Relaxed surfaces of Sm5Ag2Sb (I4/mcm)

Miller indices refer to the conventional cell with roughly a = 8.2 Å, c = 13.2 Å. A slab's termination, or an adsorbate's site, needn't be the most stable one. Unless it was free, the lattice is the bulk crystal's, which may come from another functional.

A (001) slab (8 Ag, 4 Sb and 20 Sm atoms), relaxed in r2SCAN+rVV10 with the first 16 atoms held:
32
Lattice="8.2052 0 0 0 8.2052 0 0 0 27.2675" pbc="T T F"
Sm 0 0 11.018
Ag 3.012 1.091 11.018
Ag 7.115 3.012 11.018
Sm 4.103 4.103 11.018
Ag 1.091 5.193 11.018
Ag 5.193 7.115 11.018
Sm 5.374 1.272 12.961
Sm 1.272 2.831 12.961
Sm 6.933 5.374 12.961
Sm 2.831 6.933 12.961
Sb 0 0 14.307
Sb 4.103 4.103 14.307
Sm 2.831 1.272 15.653
Sm 6.933 2.831 15.653
Sm 1.272 5.374 15.653
Sm 5.374 6.933 15.653
Sb 0 0 7.928
Sb 4.103 4.103 7.928
Sm 5.519 1.416 9.006
Sm 1.416 2.686 9.006
Sm 6.789 5.519 9.006
Sm 2.686 6.789 9.006
Sm 0 0 17.521
Sm 4.103 4.103 17.521
Ag 5.159 1.056 17.672
Ag 1.056 3.046 17.672
Ag 7.149 5.159 17.672
Ag 3.046 7.149 17.672
Sm 2.719 1.384 19.448
Sm 6.822 2.719 19.448
Sm 1.384 5.486 19.448
Sm 5.486 6.822 19.448

A (001) slab (16 Ag, 8 Sb and 40 Sm atoms), relaxed in r2SCAN+rVV10:
64
Lattice="8.2052 0 0 0 16.4104 0 0 0 28.6138" pbc="T T F"
Sb 8.198 0.027 7.906
Sb 4.095 4.076 7.906
Sm 5.534 1.428 8.945
Sm 1.431 2.674 8.945
Sm 6.721 5.399 9.092
Sm 2.78 6.696 9.079
Sm 6.882 13.817 9.079
Sm 2.618 15.114 9.092
Sm 5.516 9.607 9.193
Sm 1.414 10.906 9.193
Ag 1.022 5.138 10.926
Ag 5.184 7.151 10.95
Ag 3.07 9.237 10.918
Ag 7.173 11.276 10.918
Ag 1.082 13.362 10.95
Ag 5.125 15.375 10.926
Ag 3.035 1.043 10.984
Ag 7.138 3.06 10.984
Sm 8.189 0.111 11.1
Sm 4.087 3.991 11.1
Sm 0.026 8.125 11.067
Sm 4.129 12.388 11.067
Sm 2.841 6.919 12.912
Sm 5.404 9.524 12.936
Sm 1.302 10.989 12.936
Sm 6.943 13.594 12.912
Sm 5.381 1.241 12.964
Sm 1.278 2.862 12.964
Sm 6.882 5.417 12.971
Sm 2.779 15.096 12.971
Sb 4.103 4.109 14.307
Sb 0 8.218 14.307
Sb 4.103 12.295 14.307
Sb 0 16.404 14.307
Sm 1.324 5.417 15.643
Sm 5.426 15.096 15.643
Sm 2.824 1.241 15.65
Sm 6.927 2.862 15.65
Sm 5.365 6.919 15.702
Sm 2.801 9.524 15.677
Sm 6.903 10.989 15.677
Sm 1.262 13.594 15.702
Sm 0.016 0.111 17.513
Sm 4.118 3.991 17.513
Sm 8.179 8.125 17.546
Sm 4.076 12.388 17.546
Ag 5.17 1.043 17.63
Ag 1.067 3.06 17.63
Ag 7.183 5.138 17.688
Ag 3.021 7.151 17.664
Ag 5.135 9.237 17.696
Ag 1.032 11.276 17.696
Ag 7.123 13.362 17.664
Ag 3.08 15.375 17.688
Sm 2.689 9.607 19.421
Sm 6.791 10.906 19.421
Sm 1.484 5.399 19.522
Sm 5.426 6.696 19.534
Sm 1.323 13.817 19.534
Sm 5.587 15.114 19.522
Sm 2.672 1.428 19.669
Sm 6.774 2.674 19.669
Sb 0.007 0.027 20.707
Sb 4.11 4.076 20.707

A (100) slab (12 Ag, 6 Sb and 30 Sm atoms), relaxed in r2SCAN+rVV10:
48
Lattice="8.2052 0 0 0 13.1538 0 0 0 26.2087" pbc="T T F"
Sm 2.651 2.024 7.949
Sm 5.555 4.553 7.949
Sm 5.555 8.601 7.949
Sm 2.651 11.13 7.949
Ag 4.977 0 7.991
Ag 3.228 6.577 7.991
Sm 7.95 0 8.618
Sm 0.255 6.577 8.618
Sb 0 3.288 9.092
Sb 0 9.865 9.092
Ag 2.87 0 10.073
Ag 5.335 6.577 10.073
Sm 5.341 1.915 10.333
Sm 2.864 4.662 10.333
Sm 2.864 8.492 10.333
Sm 5.341 11.239 10.333
Sm 1.245 1.898 11.774
Sm 6.96 4.679 11.774
Sm 6.96 8.475 11.774
Sm 1.245 11.256 11.774
Ag 7.096 0 11.974
Ag 1.109 6.577 11.974
Sm 4.103 0 13.104
Sb 4.103 3.288 13.104
Sm 4.103 6.577 13.104
Sb 4.103 9.865 13.104
Ag 1.109 0 14.235
Ag 7.096 6.577 14.235
Sm 6.96 1.898 14.435
Sm 1.245 4.679 14.435
Sm 1.245 8.475 14.435
Sm 6.96 11.256 14.435
Sm 2.864 1.915 15.876
Sm 5.341 4.662 15.876
Sm 5.341 8.492 15.876
Sm 2.864 11.239 15.876
Ag 5.335 0 16.135
Ag 2.87 6.577 16.135
Sb 0 3.288 17.116
Sb 0 9.865 17.116
Sm 0.255 0 17.591
Sm 7.95 6.577 17.591
Ag 3.228 0 18.218
Ag 4.977 6.577 18.218
Sm 5.555 2.024 18.26
Sm 2.651 4.553 18.26
Sm 2.651 8.601 18.26
Sm 5.555 11.13 18.26

A (102) slab (16 Ag, 8 Sb and 40 Sm atoms), relaxed in r2SCAN+rVV10:
64
Lattice="8.2052 0 0 0 21.0315 0 0 0 24.5977" pbc="T T F"
Ag 2.807 4.627 7.811
Ag 5.398 15.143 7.811
Sm 2.812 1.525 7.902
Sm 5.394 12.041 7.902
Sm 1.356 7.377 8.349
Sm 6.849 17.893 8.349
Sm 7.995 4.147 8.574
Sb 4.007 9.268 8.562
Sm 0.21 14.663 8.574
Sb 4.198 19.784 8.562
Sm 6.8 0.595 8.753
Sm 1.405 11.111 8.753
Ag 5.1 3.2 9.042
Ag 3.105 13.716 9.042
Sm 5.189 6.309 9.061
Sm 3.016 16.825 9.061
Ag 1.001 1.723 10.212
Sm 6.843 9.146 10.248
Ag 7.205 12.239 10.212
Sm 1.363 19.662 10.248
Sm 2.74 4.324 10.713
Sm 5.465 14.84 10.713
Sb 8.164 6.141 11.008
Sb 0.041 16.657 11.008
Sm 4.121 0.939 11.088
Sm 4.084 11.455 11.088
Sm 2.828 7.975 11.361
Sm 5.377 18.491 11.361
Ag 7.126 0.02 11.646
Ag 1.079 10.536 11.646
Sm 6.912 3.09 11.763
Sm 1.294 13.606 11.763
Sm 5.396 6.049 12.835
Sm 2.809 16.565 12.835
Ag 5.181 9.119 12.952
Ag 3.024 19.635 12.952
Sm 1.275 1.164 13.236
Sm 6.931 11.68 13.236
Sm 8.187 8.2 13.51
Sm 0.019 18.716 13.51
Sb 4.144 2.998 13.589
Sb 4.061 13.514 13.589
Sm 1.362 4.815 13.885
Sm 6.843 15.33 13.885
Sm 2.74 10.508 14.349
Sm 5.465 21.024 14.349
Ag 3.102 7.416 14.386
Ag 5.103 17.931 14.386
Sm 7.119 2.83 15.536
Sm 1.086 13.346 15.536
Ag 7.208 5.939 15.555
Ag 0.998 16.454 15.555
Sm 5.508 8.544 15.844
Sm 2.697 19.059 15.844
Sm 4.313 4.992 16.024
Sb 8.11 10.387 16.036
Sm 3.893 15.507 16.024
Sb 0.095 20.903 16.036
Sm 2.747 1.762 16.249
Sm 5.458 12.277 16.249
Sm 1.291 7.614 16.696
Sm 6.914 18.13 16.696
Ag 1.295 4.512 16.787
Ag 6.91 15.027 16.787

A (112) slab (12 Ag, 6 Sb and 30 Sm atoms), relaxed in r2SCAN+rVV10:
48
Lattice="8.7703 0 0 0 11.6039 0 0 0 28.5128" pbc="T T F"
Sm 5.02 0.097 7.917
Sm 6.676 8.626 8.517
Ag 3.746 8.926 8.633
Sm 1.401 6.841 8.735
Sm 1.253 10.537 8.727
Ag 2.976 1.357 9.822
Sm 5.515 3.063 9.833
Sb 7.407 5.744 9.933
Sb 7.305 0.027 9.971
Sm 0.267 2.851 10.048
Ag 2.843 4.415 9.969
Sm 4.434 6.904 11.03
Ag 1.919 8.704 11.026
Sm 4.4 10.461 11.132
Sm 7.683 8.66 11.64
Sm 1.063 0.017 12.093
Sm 1.124 5.754 12.159
Sm 3.239 2.867 12.558
Sm 6.422 1.104 12.948
Sm 6.425 4.674 12.922
Ag 0.15 2.886 13.109
Sm 1.828 8.675 14.174
Sb 3.56 5.807 14.256
Ag 7.945 7.125 14.256
Sm 5.292 8.675 14.339
Ag 7.945 10.246 14.256
Sb 3.56 11.567 14.256
Ag 6.969 2.886 15.404
Sm 0.698 1.104 15.564
Sm 0.694 4.674 15.591
Sm 3.881 2.867 15.954
Sm 6.057 0.017 16.42
Sm 5.995 5.754 16.354
Sm 8.207 8.66 16.873
Sm 2.72 10.461 17.381
Sm 2.686 6.904 17.483
Ag 5.201 8.704 17.487
Sb 8.585 0.027 18.542
Sm 6.853 2.851 18.464
Ag 4.276 4.415 18.544
Sb 8.483 5.744 18.58
Ag 4.143 1.357 18.69
Sm 1.605 3.063 18.68
Sm 5.719 6.841 19.778
Sm 5.867 10.537 19.786
Ag 3.374 8.926 19.88
Sm 0.443 8.626 19.996
Sm 2.1 0.097 20.595

A (114) slab (16 Ag, 8 Sb and 40 Sm atoms), relaxed in r2SCAN+rVV10:
64
Lattice="11.6039 0 0 5.802 13.3382 0 0 0 26.9035" pbc="T T F"
Ag 14.415 6.507 7.976
Sm 8.63 3.393 8.143
Ag 8.698 6.307 8.632
Sm 14.51 9.641 8.688
Sm 0.845 1.349 8.968
Sm 4.961 1.378 8.965
Sm 5.583 5.206 9.048
Sm 11.736 5.173 9.129
Sb 5.641 11.557 9.164
Sb 11.763 11.566 9.166
Sm 6.726 8.474 9.43
Sm 10.713 8.473 9.425
Ag 2.886 3.764 9.603
Sm 14.502 13.179 9.885
Ag 10.236 2.539 10.448
Ag 7.149 2.528 10.491
Sm 8.707 11.398 10.552
Sm 14.5 6.84 10.764
Ag 2.901 1.109 11.148
Sm 8.671 5.05 11.388
Sm 4.68 9.849 11.793
Sm 12.725 9.855 11.794
Sb 5.852 6.612 12.046
Sb 11.544 6.606 12.061
Sm 5.928 13.249 12.097
Sm 11.471 13.261 12.103
Sm 12.69 3.446 12.167
Sm 4.725 3.465 12.162
Sm 8.71 8.321 12.498
Ag 14.503 12.189 12.718
Sm 8.713 1.899 12.947
Ag 7.275 10.813 13.446
Ag 10.131 10.816 13.457
Sm 2.891 6.392 13.957
Ag 14.507 9.44 14.185
Sm 8.695 13.308 14.405
Sm 6.879 4.825 14.741
Sm 10.518 4.844 14.737
Sb 11.664 1.685 14.843
Sm 5.935 8.368 14.8
Sm 11.478 8.379 14.807
Sb 5.752 1.678 14.858
Sm 12.726 11.78 15.111
Sm 16.285 11.774 15.11
Sm 2.933 3.24 15.516
Ag 8.703 7.182 15.755
Sm 8.708 1.451 16.14
Ag 4.455 5.762 16.413
Sm 8.699 10.231 16.352
Ag 12.972 5.752 16.456
Sm 14.508 8.449 17.019
Ag 8.718 4.527 17.3
Sm 6.693 13.156 17.479
Sm 10.68 13.155 17.474
Sb 5.642 10.063 17.737
Sb 11.765 10.072 17.739
Sm 11.472 3.118 17.774
Sm 6.021 3.085 17.855
Sm 6.643 6.913 17.938
Sm 10.759 6.941 17.935
Sm 14.5 11.987 18.216
Ag 2.905 1.984 18.272
Sm 2.974 4.898 18.761
Ag 8.793 1.783 18.928

A (310) slab (16 Ag, 8 Sb and 40 Sm atoms), relaxed in r2SCAN+rVV10:
64
Lattice="13.1538 0 0 -6.5769 12.9736 0 0 0 24.4595" pbc="T T F"
Ag 0 2.561 7.966
Sm 0 10.532 8.036
Sm 4.711 3.037 8.067
Sm 8.443 3.037 8.067
Sm 4.522 7.372 8.074
Sm 8.632 7.372 8.074
Ag 0 7.313 8.29
Sm 6.577 10.381 8.268
Sb -3.313 10.401 8.376
Sb 3.313 10.401 8.376
Ag 6.577 0.683 8.532
Sm 1.978 0.419 8.802
Sm 11.176 0.419 8.802
Sm -1.859 4.871 8.932
Sm 1.859 4.871 8.932
Ag 6.577 5.23 8.872
Ag 6.577 7.896 10.194
Sm -1.917 8.19 10.43
Sm 1.917 8.19 10.43
Sm -1.902 12.451 10.601
Sm 1.902 12.451 10.601
Ag 6.577 12.351 10.825
Sb 3.287 2.596 10.958
Sm 6.577 2.59 11.012
Sb 9.867 2.596 10.958
Sm 0 2.602 11.06
Ag 0 5.817 11.101
Sm 4.595 5.677 11.156
Sm 8.559 5.677 11.156
Sm -4.658 10.08 11.407
Sm 4.658 10.08 11.407
Ag 0 10.332 11.449
Ag 6.577 0.047 13.01
Sm 1.919 0.299 13.053
Sm 11.235 0.299 13.053
Sm -1.982 4.702 13.303
Sm 1.982 4.702 13.303
Ag 6.577 4.562 13.358
Sm 0 7.789 13.448
Sm 6.577 7.777 13.399
Sb -3.29 7.783 13.502
Sb 3.29 7.783 13.502
Ag 6.577 11.001 13.634
Sm -1.902 10.901 13.859
Sm 1.902 10.901 13.859
Sm 4.66 2.189 14.029
Sm 8.494 2.189 14.029
Ag 0 2.483 14.266
Sm 4.718 5.508 15.527
Sm 8.436 5.508 15.527
Ag 0 5.149 15.588
Sm -4.599 9.959 15.657
Sm 4.599 9.959 15.657
Ag 0 9.696 15.928
Sb -3.313 12.951 16.083
Sb 3.313 12.951 16.083
Ag 6.577 3.066 16.17
Sm -6.577 12.971 16.192
Sm 2.055 3.007 16.386
Sm 11.099 3.007 16.386
Sm -1.866 7.342 16.393
Sm 1.866 7.342 16.393
Sm 0 12.821 16.423
Ag 6.577 7.818 16.493

A (213) slab (16 Ag, 8 Sb and 40 Sm atoms), relaxed in r2SCAN+rVV10 with the first 29 atoms held:
64
Lattice="8.7703 0 0 3.8383 17.9414 0 0 0 26.0126" pbc="T T F"
Sb 2.466 5.101 11.248
Sm 8.308 0.23 11.354
Ag 6.851 6.419 11.577
Ag 5.831 2.006 11.666
Sm 5.395 12.111 11.675
Sm 10.956 13.961 11.692
Sm 9.497 7.931 11.889
Sm 4.205 7.9 12.013
Sm 8.77 16.886 11.951
Sm 2.746 1.87 12.21
Sm 8.308 3.72 12.227
Ag 7.871 13.825 12.236
Ag 6.851 9.412 12.325
Sm 5.395 15.601 12.548
Sb 2.466 10.73 12.655
Sm 4.932 4.574 13.358
Sb 11.236 16.359 14.062
Sm 8.308 11.488 14.168
Ag 6.851 17.677 14.391
Sm 1.557 5.427 14.49
Sm 7.118 7.277 14.506
Ag 5.831 13.264 14.48
Sm 5.659 1.247 14.703
Sm 0.367 1.216 14.827
Sm 4.932 10.202 14.765
Sm 11.517 13.128 15.024
Sm 8.308 14.978 15.041
Ag 3.013 2.728 15.139
Ag 4.033 7.141 15.05
Sm 4.065 17.918 7.955
Sm 3.357 6.797 8.609
Sb 6.257 11.838 8.563
Sm 2.225 2.891 8.888
Ag 10.62 13.156 8.892
Sm 5.35 0.805 8.989
Ag 9.735 8.58 8.963
Sm 8.87 5.624 9.142
Sm 4.546 14.514 9.128
Sm 7.985 14.599 9.301
Ag 7.967 2.519 9.389
Sm 6.534 8.625 9.403
Sm 3.424 10.463 9.418
Ag 10.749 16.137 9.421
Sm 5.434 4.382 9.832
Sb 6.359 17.385 9.87
Sm 8.775 11.198 10.402
Sb 7.42 4.048 15.426
Sm 10.297 8.908 15.53
Sm 4.937 15.874 16.311
Sm 4.565 4.79 16.869
Sb 7.39 9.68 16.906
Ag 3.119 11.016 17.156
Sm 3.361 0.48 17.317
Ag 2.068 6.46 17.278
Sm 10.3 16.609 17.302
Sm 5.789 12.518 17.407
Sm 1.017 3.485 17.517
Sm 9.164 12.423 17.584
Sm 7.802 6.394 17.715
Ag 0.159 0.531 17.751
Sm 4.553 8.354 17.77
Ag 3.073 13.909 17.819
Sm 6.559 2.336 18.087
Sb 7.491 15.191 18.148

A (103) slab (12 Ag, 6 Sb and 30 Sm atoms), relaxed in r2SCAN+rVV10 with the first 19 atoms held:
48
Lattice="8.2052 0 0 -4.1026 13.9549 0 0 0 27.3548" pbc="T T F"
Sm 6.933 0.544 11.597
Sb 4.103 11.368 11.744
Sm 2.831 8.236 11.891
Ag 7.115 3.543 12.197
Sm -1.272 13.124 12.332
Sm 4.103 2.581 12.711
Sm 5.374 5.993 13.089
Ag 1.091 1.619 13.225
Sm 1.272 10.881 13.531
Sb 0 7.749 13.677
Sm 1.272 4.618 13.824
Ag 1.091 13.879 14.13
Sm 5.374 9.505 14.265
Sm 4.103 12.917 14.644
Sm 6.933 2.375 15.023
Ag -1.091 11.956 15.158
Sm 2.831 7.262 15.464
Sb 4.103 4.131 15.611
Sm 2.831 1 15.758
Sm -1.331 7.545 8.011
Ag -1.227 10.554 8.408
Sm 2.738 6.499 8.607
Sm 3.954 9.925 8.882
Ag 1.045 8.893 9.32
Sm -2.719 13.132 9.339
Sm 5.476 3.959 9.717
Sb 4.068 1.011 9.86
Sm 1.17 11.947 9.905
Ag 5.147 7.072 10.252
Sm 1.399 2.816 10.363
Sm 0.04 6.154 10.878
Ag 3.041 5.206 11.247
Sm -1.341 9.607 11.175
Ag 3.065 10.319 16.092
Sm -1.325 5.882 16.216
Sm -0.011 9.332 16.486
Sm 1.395 12.685 17.099
Ag 5.123 8.441 17.182
Sb -0.031 0.558 17.491
Sm 1.173 3.57 17.467
Sm -2.644 11.614 17.757
Sm 5.497 2.433 18.039
Ag 1.039 6.658 18.02
Sm 3.952 5.696 18.358
Sm 2.67 9.199 18.794
Ag -1.219 5.005 18.985
Sb 0.029 10.861 19.31
Sm -1.27 8.057 19.478

A (211) slab (24 Ag, 12 Sb and 60 Sm atoms), relaxed in r2SCAN+rVV10:
96
Lattice="14.5454 0 0 3.3096 17.2256 0 0 0 26.0636" pbc="T T F"
Sm 6.381 11.265 7.697
Ag 1.727 1.654 8.111
Ag 3.498 10.295 8.227
Ag 13.963 8.034 8.488
Sm 14.966 11.01 8.524
Ag 15.621 16.656 8.495
Sm 13.323 2.407 8.621
Sb 6.27 0.121 8.704
Sb 7.891 8.799 8.673
Sm 9.421 0.432 9.102
Sm 5.632 6.504 9.116
Sm 11.098 9.1 9.06
Sm 7.372 15.028 9.062
Sm 10.949 14.507 9.191
Sm 9.222 5.947 9.406
Sm 1.71 4.435 9.588
Sm 2.238 7.914 9.646
Sm 3.371 13.004 9.596
Sm 3.902 16.528 9.638
Sm 7.15 2.939 10.069
Sm 12.796 5.802 10.119
Sm 14.478 14.394 10.1
Sm 8.989 11.622 10.218
Sb 10.674 3.223 10.34
Sb 12.383 11.83 10.356
Sm 3.583 1.162 10.47
Ag 6.21 12.659 10.546
Sm 5.143 9.749 10.636
Ag 4.482 4.146 10.748
Ag 0.54 1.958 10.986
Ag 2.144 10.577 10.952
Sm 12.202 0.444 11.375
Sm 13.873 9.066 11.362
Ag 7.036 5.531 11.628
Ag 10.97 7.668 11.638
Ag 8.698 14.192 11.604
Ag 12.678 16.206 11.653
Sm 8.116 8.455 11.923
Sm 9.807 17.047 11.923
Sb 15.366 6.264 12.226
Sb 17.044 14.87 12.172
Sm 5.86 15.175 12.307
Sm 4.17 6.6 12.384
Sm 13.263 3.698 12.697
Sm 14.919 12.274 12.701
Sm 11.509 13.759 12.912
Sm 2.314 3.464 13.032
Sm 9.887 5.164 13.003
Sm 3.969 12.077 13.032
Sm 9.287 1.764 13.06
Sm 10.974 10.394 13.152
Sm 5.911 3.229 13.367
Sm 7.564 11.879 13.362
Sm 0.459 0.327 13.679
Sb 3.808 0.664 13.837
Sm 2.078 8.978 13.756
Sb 5.44 9.283 13.892
Sm 12.677 7.106 14.141
Sm 14.368 15.698 14.141
Ag 12.138 1.397 14.435
Ag 9.806 7.947 14.411
Ag 11.514 16.485 14.426
Ag 13.786 9.961 14.459
Sm 6.972 6.484 14.689
Sm 8.611 15.087 14.702
Ag 4.089 4.969 15.077
Ag 5.795 13.577 15.111
Ag 14.692 2.782 15.315
Sm 2.795 14.404 15.428
Ag 16.274 11.494 15.518
Sm 15.591 5.765 15.594
Sb 8.5 3.704 15.724
Sb 10.1 12.323 15.708
Sm 13.494 12.531 15.845
Sm 6.378 1.125 15.945
Sm 12.024 3.988 15.994
Sm 8.006 9.759 15.964
Sm 4.036 7.626 16.426
Sm 5.7 16.239 16.417
Sm 2.919 2.493 16.475
Sm 4.567 11.149 16.468
Sm 9.952 0.981 16.657
Sm 13.542 0.424 16.948
Sm 11.535 9.646 16.873
Sm 9.753 6.495 16.961
Sm 15.112 9.125 17.001
Sm 11.386 15.053 17.003
Sm 5.851 4.52 17.443
Sb 12.904 6.807 17.36
Sb 14.593 15.354 17.39
Sm 7.517 13.143 17.54
Ag 6.862 7.498 17.569
Ag 8.521 16.119 17.575
Ag 4.44 13.858 17.837
Ag 2.901 5.274 17.952
Sm 16.103 12.888 18.367

A (111) slab (16 Ag, 8 Sb and 40 Sm atoms), relaxed in r2SCAN+rVV10 with the first 25 atoms held:
64
Lattice="11.6039 0 0 -5.802 14.3766 0 0 0 26.6263" pbc="T T F"
Sm 8.703 2.222 11.57
Sm 0 0 11.795
Sm 5.802 0 11.795
Ag 1.359 7.188 11.795
Ag 4.443 7.188 11.795
Sm -2.901 12.155 12.02
Sm -1.102 8.965 12.579
Sm 6.904 8.965 12.579
Sm 2.901 4.686 12.657
Ag 2.901 13.828 13.038
Sb 0 3.009 13.122
Sb 5.802 3.009 13.122
Ag 8.703 6.566 13.206
Sm 2.901 1.332 13.588
Sm 1.102 11.429 13.666
Sm 4.699 11.429 13.666
Sm 2.901 8.239 14.225
Sm 0 6.018 14.45
Sm 5.802 6.018 14.45
Ag -4.443 13.206 14.45
Ag -1.359 13.206 14.45
Sm 8.703 3.796 14.674
Sm 6.904 0.606 15.233
Sm 10.501 0.606 15.233
Sm -2.901 10.703 15.311
Ag 2.901 1.744 7.788
Sm -4.73 13.703 8.463
Sm -1.072 13.703 8.463
Ag 7.206 1.132 9.224
Ag 10.2 1.132 9.224
Sm 0.009 8.557 9.171
Sm 5.793 8.557 9.171
Sm -2.901 10.586 9.151
Sm 2.901 6.063 9.468
Sm 1.131 2.851 9.979
Sm 4.671 2.851 9.979
Sm 2.901 12.971 10.086
Ag -2.901 7.822 10.357
Sb 0.034 11.387 10.467
Sb 5.768 11.387 10.467
Ag 2.901 0.452 10.558
Sm 2.901 9.592 10.997
Sm -1.023 5.461 11.06
Sm 6.825 5.461 11.06
Ag 2.901 5.537 15.696
Ag 2.901 12.567 15.718
Sb -0.024 9.053 15.77
Sb 5.826 9.053 15.77
Sm -2.901 7.423 16.213
Sm 1.039 3.126 16.445
Sm 4.763 3.126 16.445
Sm -2.901 14.363 16.94
Ag -1.398 4.949 17.016
Ag 7.2 4.949 17.016
Sm 2.901 9.984 17.079
Sm -0.147 11.936 17.252
Sm 5.949 11.936 17.252
Sm 1.039 6.74 17.766
Sm 4.763 6.74 17.766
Sm 8.703 2.383 17.924
Sb -0.101 0.587 18.264
Sb 5.903 0.587 18.264
Sm 2.901 13.443 18.444
Ag 2.901 4.367 18.498

A (301) slab (16 Ag, 8 Sb and 40 Sm atoms), relaxed in r2SCAN+rVV10 with the first 27 atoms held:
64
Lattice="8.2052 0 0 -4.1026 20.1527 0 0 0 27.5404" pbc="T T F"
Sm 2.831 17.157 11.559
Sm 1.272 10.401 11.747
Ag -3.012 19.096 11.777
Sm 4.103 5.604 12.048
Sm 6.933 0.807 12.35
Ag -1.091 12.265 12.319
Sm 1.272 14.203 12.537
Sb 4.103 8.824 12.718
Sm 1.272 3.444 12.898
Ag -1.091 5.382 13.116
Sm -1.272 16.84 13.086
Sm 4.103 12.043 13.387
Sm 1.272 7.247 13.689
Ag 1.091 18.704 13.658
Sm 2.831 0.49 13.876
Sb 4.103 15.263 14.057
Sm -1.272 9.883 14.237
Sm 5.374 3.126 14.424
Ag 1.091 11.821 14.455
Sm 4.103 18.482 14.726
Ag 3.012 4.991 14.997
Sm -1.272 13.686 15.028
Sm 5.374 6.929 15.215
Sb 0 1.549 15.396
Sm 1.272 16.322 15.576
Sm 2.831 9.565 15.763
Ag -1.091 18.26 15.794
Sm 2.582 11.231 8.089
Ag 4.987 13.189 8.462
Sm 2.622 15.061 8.779
Sb 0.02 9.736 8.876
Sm -0.215 13.038 9.054
Sm -2.689 17.543 9.273
Ag 3.174 19.533 9.682
Sm 2.76 8.046 9.807
Sm 1.446 1.328 10.06
Sb -0.022 16.102 10.162
Sm 5.414 10.67 10.261
Sm 0.201 19.373 10.417
Sm 6.821 3.832 10.518
Ag 2.899 12.7 10.547
Ag 1.114 5.715 11.002
Sm -1.21 7.674 11.088
Sm -2.819 14.472 11.094
Sb 4.125 2.341 11.469
Ag 5.356 11.368 16.326
Sm -0.173 4.682 16.39
Sm 2.883 13.282 16.446
Sm 1.29 20.136 16.411
Sb 0.007 7.986 16.63
Sm 2.747 2.661 16.76
Sm -2.877 15.984 17.01
Ag 5.083 4.621 17.119
Sm 2.669 6.51 17.526
Sm 0.245 11.075 17.736
Ag 2.871 17.799 17.726
Sm -2.889 19.644 17.722
Sb 0.025 14.317 17.911
Sm 5.547 8.99 18.05
Ag 3.227 10.987 18.416
Sm 5.561 12.923 18.804
Sm -0.083 17.308 18.829
Sm 2.678 15.176 19.303
Ag -3.119 17.18 19.616

A (213) slab (32 Ag, 16 Sb and 80 Sm atoms), relaxed in r2SCAN+rVV10:
128
Lattice="17.5406 0 0 3.8383 17.9414 0 0 0 26.7161" pbc="T T F"
Sm 4.067 17.897 7.966
Sm 3.304 6.81 8.58
Sm 12.145 6.766 8.617
Sb 6.2 11.853 8.553
Sb 14.944 11.964 8.573
Sm 5.305 0.801 8.908
Sm 2.19 2.888 8.91
Ag 10.617 13.18 8.897
Ag 19.344 13.185 8.869
Sm 10.846 2.798 9.033
Ag 9.783 8.587 9.042
Ag 18.481 8.585 8.991
Sm 14.075 0.762 9.099
Sm 17.61 5.639 9.129
Sm 8.907 5.708 9.234
Sm 4.513 14.522 9.203
Sm 13.277 14.669 9.179
Sm 6.516 8.655 9.337
Sm 15.274 8.669 9.323
Sm 7.913 14.567 9.253
Ag 16.704 2.51 9.383
Ag 7.791 2.702 9.375
Sm 3.392 10.506 9.389
Sm 12.192 10.497 9.394
Sm 16.717 14.631 9.352
Ag 19.504 16.128 9.455
Ag 10.563 16.06 9.603
Sm 5.332 4.404 9.826
Sm 14.141 4.318 9.87
Sb 6.348 17.377 9.904
Sb 15.087 17.38 9.879
Sm 8.745 11.187 10.326
Sm 17.472 11.187 10.328
Sm 8.337 0.269 11.14
Sm 17.071 0.226 11.333
Sb 2.44 5.122 11.285
Sb 11.236 5.101 11.326
Ag 6.865 6.469 11.52
Ag 15.585 6.486 11.478
Ag 5.809 1.982 11.632
Sm 5.384 12.13 11.722
Sm 14.12 12.14 11.744
Sm 10.896 13.895 11.727
Sm 19.657 13.89 11.709
Ag 14.638 1.983 11.751
Sm 4.189 7.896 11.927
Sm 18.241 7.914 11.932
Sm 12.96 7.923 11.962
Sm 9.492 7.969 11.999
Sm 8.8 16.878 11.972
Sm 17.61 16.823 12.062
Sm 2.758 1.843 12.211
Sm 11.588 1.844 12.212
Sm 8.316 3.725 12.151
Sm 17.067 3.792 12.156
Ag 15.597 9.396 12.247
Ag 7.823 13.813 12.166
Ag 16.59 13.813 12.214
Ag 6.822 9.402 12.257
Sb 2.424 10.725 12.564
Sb 11.219 10.725 12.62
Sm 5.356 15.629 12.643
Sm 14.09 15.626 12.607
Sm 4.931 4.521 13.323
Sm 13.703 4.626 13.393
Sm 8.383 11.463 14.109
Sm 17.116 11.46 14.073
Sb 11.254 16.364 14.097
Sb 20.049 16.364 14.152
Sm 7.047 7.304 14.504
Sm 15.876 7.304 14.505
Ag 5.883 13.276 14.502
Ag 6.876 17.692 14.469
Ag 15.651 17.687 14.46
Sm 1.567 5.355 14.56
Sm 10.319 5.422 14.565
Ag 14.649 13.275 14.551
Sm 9.142 1.178 14.717
Sm 13.672 10.211 14.744
Sm 4.863 10.266 14.654
Sm 0.393 1.233 14.784
Sm 5.675 1.224 14.754
Sm 14.445 1.251 14.789
Ag 3.996 7.164 14.965
Sm 11.576 13.194 14.989
Sm 20.356 13.199 15.007
Sm 8.353 14.949 14.972
Sm 17.088 14.959 14.994
Ag 12.826 7.165 15.084
Ag 3.049 2.661 15.238
Ag 11.769 2.678 15.197
Sb 7.398 4.046 15.39
Sb 16.194 4.025 15.431
Sm 19.104 8.922 15.383
Sm 10.298 8.878 15.576
Sm 5.001 15.901 16.389
Sm 13.727 15.902 16.39
Sm 4.494 4.829 16.846
Sb 7.386 9.709 16.837
Sb 16.124 9.712 16.812
Sm 13.302 4.744 16.89
Ag 11.909 11.028 17.113
Ag 10.844 6.445 17.341
Ag 1.931 6.638 17.334
Ag 2.969 10.96 17.261
Sm 10.281 16.591 17.322
Sm 19.081 16.582 17.327
Sm 3.36 0.478 17.393
Sm 12.118 0.492 17.379
Sm 5.756 12.458 17.364
Sm 9.727 3.439 17.482
Sm 9.195 12.419 17.537
Sm 14.559 12.522 17.463
Sm 17.96 12.567 17.513
Sm 1.024 3.508 17.587
Sm 4.559 8.385 17.617
Ag 0.154 0.562 17.726
Ag 8.851 0.561 17.674
Sm 7.789 6.35 17.683
Sm 16.444 6.259 17.806
Sm 13.329 8.347 17.809
Ag 3.129 13.904 17.847
Ag 11.855 13.909 17.819
Sm 15.331 2.337 18.136
Sm 6.49 2.382 18.099
Sb 7.529 15.124 18.144
Sb 16.272 15.235 18.163
Sm 18.405 9.192 18.75
